Relaxed point defects in CdP2 (P43212)

Each is one defect in a periodic cell, named by the atoms that it adds and removes. Nearby atoms may have rearranged, and its site needn't be the most stable one. Unless it was free, the lattice is the bulk crystal's, which may come from another functional.

One interstitial Ni atom (Cd32NiP64, charge +2), loosely relaxed in HSE06:
97
Lattice="10.6356 0 0 0 10.6356 0 0 0 19.8375" pbc="T T T"
Cd 8.657 6.165 0.927
Cd 3.452 0.465 0.993
Cd 8.671 0.78 0.993
Cd 3.543 6.255 0.975
P 6.93 4.292 1.331
P 1.744 4.382 1.265
P 1.535 9.483 1.312
P 6.901 9.559 1.329
P 2.646 2.779 2.342
P 10.574 5.128 2.352
P 7.943 2.764 2.474
P 5.314 5.179 2.51
P 2.608 8.05 2.527
P 7.921 8.059 2.498
P 10.574 10.443 2.48
P 5.303 10.436 2.559
P 4.279 3.619 3.574
P 9.615 3.655 3.599
P 9.554 8.949 3.669
P 4.229 8.955 3.714
Cd 0.727 1.754 3.987
Cd 6.082 1.814 4.032
Cd 0.712 7.095 4.016
Cd 6.05 7.142 4.062
Cd 3.509 4.584 5.897
Cd 8.862 4.61 5.915
Cd 8.834 9.922 5.941
Cd 3.513 9.937 5.964
P 1.681 1.114 6.257
P 6.996 1.098 6.278
P 1.669 6.4 6.262
P 7.011 6.414 6.275
P 0.161 0.094 7.415
P 5.477 0.085 7.437
P 2.561 2.743 7.445
P 7.883 2.743 7.441
P 0.159 5.396 7.435
P 5.474 5.391 7.401
P 2.546 8.045 7.441
P 7.874 8.056 7.461
P 1.058 3.772 8.615
P 6.372 3.78 8.6
P 1.049 9.098 8.601
P 6.359 9.087 8.617
Cd 4.516 7.271 8.95
Cd 4.53 1.976 8.959
Cd 9.844 1.97 8.963
Cd 9.841 7.291 8.962
Cd 1.974 4.53 10.88
Cd 7.271 4.517 10.889
Cd 1.969 9.845 10.875
Cd 7.29 9.84 10.877
P 9.096 1.048 11.237
P 3.772 1.058 11.224
P 3.777 6.372 11.238
P 9.086 6.361 11.221
P 0.092 0.16 12.423
P 5.396 0.159 12.403
P 8.047 2.547 12.397
P 2.739 2.56 12.394
P 0.083 5.477 12.401
P 5.389 5.474 12.437
P 2.741 7.885 12.396
P 8.054 7.873 12.379
P 1.11 1.68 13.582
P 6.401 1.668 13.575
P 1.097 6.995 13.56
P 6.413 7.009 13.565
Cd 4.584 3.508 13.938
Cd 9.936 3.514 13.878
Cd 9.922 8.833 13.897
Cd 4.609 8.86 13.921
Cd 7.094 0.711 15.823
Cd 7.143 6.048 15.779
Cd 1.814 6.079 15.805
Cd 1.754 0.728 15.852
P 8.957 4.228 16.131
P 3.654 9.61 16.236
P 8.951 9.555 16.169
P 3.619 4.277 16.261
P 8.047 2.606 17.314
P 5.179 5.309 17.327
P 10.442 5.3 17.283
P 8.063 7.921 17.341
P 2.765 7.938 17.364
P 10.445 10.573 17.36
P 2.783 2.645 17.496
P 5.124 10.573 17.483
P 9.484 1.535 18.526
P 4.294 6.927 18.508
P 9.561 6.898 18.509
P 4.385 1.742 18.571
Cd 0.782 8.668 18.844
Cd 0.463 3.452 18.857
Cd 6.253 3.541 18.866
Cd 6.166 8.657 18.909
Ni 2.757 2.751 19.834

One interstitial Ni atom (Cd32NiP64, charge +1, atomic moments summing to 0.9 μB), relaxed in HSE06:
97
Lattice="10.6356 0 0 0 10.6356 0 0 0 19.8375" pbc="T T T"
Ni 2.833 2.831 0
Cd 3.433 0.514 0.975
Cd 8.656 0.797 0.981
Cd 3.442 6.196 0.969
Cd 8.661 6.158 0.95
P 6.897 4.294 1.313
P 1.596 4.384 1.301
P 1.528 9.505 1.323
P 6.876 9.577 1.324
P 2.625 2.816 2.374
P 7.92 2.779 2.471
P 5.279 5.192 2.496
P 10.531 5.186 2.473
P 2.589 8.053 2.526
P 7.912 8.086 2.493
P 10.562 10.475 2.479
P 5.277 10.457 2.554
P 4.239 3.671 3.617
P 9.562 3.664 3.651
P 4.218 8.959 3.704
P 9.538 8.988 3.67
Cd 0.734 1.801 3.963
Cd 6.041 1.849 4.018
Cd 0.688 7.131 4.036
Cd 6.04 7.138 4.036
Cd 3.505 4.615 5.907
Cd 8.842 4.614 5.933
Cd 8.818 9.949 5.934
Cd 3.504 9.945 5.952
P 1.67 1.126 6.246
P 6.979 1.12 6.269
P 1.666 6.426 6.271
P 6.997 6.426 6.271
P 0.158 0.104 7.412
P 5.472 0.096 7.434
P 2.55 2.754 7.442
P 0.158 5.41 7.438
P 5.473 5.405 7.413
P 7.864 2.75 7.458
P 2.541 8.065 7.459
P 7.867 8.069 7.455
P 1.052 3.783 8.62
P 6.36 3.791 8.618
P 1.04 9.115 8.613
P 6.362 9.103 8.619
Cd 4.518 1.983 8.955
Cd 9.842 1.976 8.957
Cd 4.521 7.287 8.95
Cd 9.837 7.301 8.958
Cd 1.984 4.517 10.884
Cd 7.287 4.52 10.888
Cd 1.977 9.841 10.882
Cd 7.301 9.836 10.88
P 9.115 1.039 11.225
P 3.784 1.051 11.219
P 3.791 6.36 11.219
P 9.103 6.361 11.218
P 0.104 0.158 12.426
P 5.41 0.157 12.401
P 2.755 2.549 12.397
P 8.065 2.541 12.379
P 0.096 5.472 12.404
P 5.405 5.473 12.425
P 2.75 7.863 12.38
P 8.069 7.866 12.383
P 1.126 1.669 13.593
P 6.427 1.665 13.567
P 1.12 6.979 13.569
P 6.426 6.997 13.568
Cd 4.616 3.504 13.932
Cd 9.945 3.504 13.887
Cd 4.614 8.841 13.906
Cd 9.949 8.817 13.905
Cd 7.131 0.687 15.803
Cd 1.849 6.041 15.82
Cd 7.138 6.04 15.803
Cd 1.801 0.733 15.876
P 8.96 4.217 16.134
P 3.672 4.239 16.221
P 8.988 9.537 16.168
P 3.664 9.561 16.188
P 8.054 2.588 17.312
P 5.193 5.278 17.343
P 10.457 5.277 17.284
P 8.086 7.912 17.346
P 2.78 7.92 17.368
P 5.186 10.53 17.366
P 10.476 10.562 17.36
P 2.817 2.624 17.464
P 9.505 1.528 18.516
P 4.384 1.595 18.538
P 4.294 6.896 18.525
P 9.577 6.875 18.515
Cd 0.515 3.433 18.863
Cd 6.196 3.441 18.87
Cd 0.798 8.656 18.857
Cd 6.159 8.66 18.888

One interstitial Ni atom (Cd32NiP64), loosely relaxed in HSE06:
97
Lattice="10.6356 0 0 0 10.6356 0 0 0 19.8375" pbc="T T T"
Cd 3.392 6.385 0.829
Cd 3.307 0.807 0.928
Cd 8.685 0.793 0.937
Cd 8.67 6.12 0.953
P 1.429 4.1 1.296
P 6.86 4.298 1.325
P 1.487 9.612 1.305
P 6.859 9.59 1.281
Ni 3.392 4.337 2.199
P 7.918 2.769 2.422
P 5.222 10.5 2.437
P 2.337 2.543 2.525
P 10.527 5.148 2.48
P 2.541 8.139 2.476
P 7.874 8.084 2.46
P 10.508 10.486 2.519
P 5.339 5.167 2.673
P 4.175 9.042 3.644
P 9.46 3.693 3.668
P 9.501 8.955 3.659
P 4.44 3.585 3.885
Cd 6.146 1.706 3.97
Cd 0.693 7.106 3.987
Cd 5.997 7.253 4.039
Cd 0.512 1.805 4.135
Cd 8.752 4.66 5.921
Cd 8.824 9.911 5.937
Cd 3.468 9.969 5.923
Cd 3.492 4.627 5.974
P 1.617 1.116 6.31
P 6.996 1.094 6.277
P 1.644 6.428 6.263
P 6.931 6.465 6.289
P 5.457 0.098 7.415
P 7.85 2.757 7.446
P 0.12 5.411 7.413
P 2.53 8.069 7.444
P 0.123 0.074 7.469
P 2.508 2.75 7.484
P 5.446 5.432 7.471
P 7.842 8.071 7.479
P 0.997 3.794 8.625
P 6.349 3.786 8.619
P 1.031 9.083 8.633
P 6.334 9.117 8.625
Cd 4.504 1.977 8.948
Cd 9.8 1.982 8.962
Cd 4.493 7.317 8.972
Cd 9.819 7.282 8.959
Cd 1.971 4.511 10.876
Cd 7.297 4.5 10.88
Cd 1.982 9.823 10.885
Cd 7.296 9.829 10.879
P 3.791 1.03 11.214
P 9.1 1.032 11.223
P 9.104 6.342 11.222
P 3.78 6.351 11.224
P 0.097 0.145 12.403
P 5.417 0.144 12.404
P 2.755 2.539 12.37
P 8.071 2.537 12.386
P 0.095 5.457 12.411
P 5.413 5.459 12.402
P 2.753 7.858 12.387
P 8.072 7.856 12.374
P 1.122 1.656 13.557
P 6.44 1.651 13.569
P 1.119 6.97 13.564
P 6.442 6.968 13.56
Cd 4.632 3.489 13.9
Cd 9.948 3.488 13.911
Cd 4.641 8.811 13.899
Cd 9.95 8.81 13.9
Cd 1.829 0.715 15.815
Cd 7.159 0.711 15.829
Cd 1.838 6.024 15.818
Cd 7.161 6.013 15.814
P 3.678 9.562 16.14
P 3.678 4.214 16.158
P 8.984 4.202 16.17
P 8.997 9.528 16.157
P 2.784 2.588 17.344
P 5.189 5.238 17.314
P 10.494 5.249 17.308
P 2.782 7.936 17.318
P 8.115 7.895 17.343
P 5.179 10.577 17.32
P 10.499 10.561 17.318
P 8.087 2.586 17.373
P 4.326 6.923 18.431
P 9.606 1.544 18.513
P 4.277 1.553 18.52
P 9.61 6.859 18.519
Cd 0.804 3.368 18.797
Cd 6.171 8.711 18.828
Cd 6.105 3.373 18.895
Cd 0.806 8.682 18.853
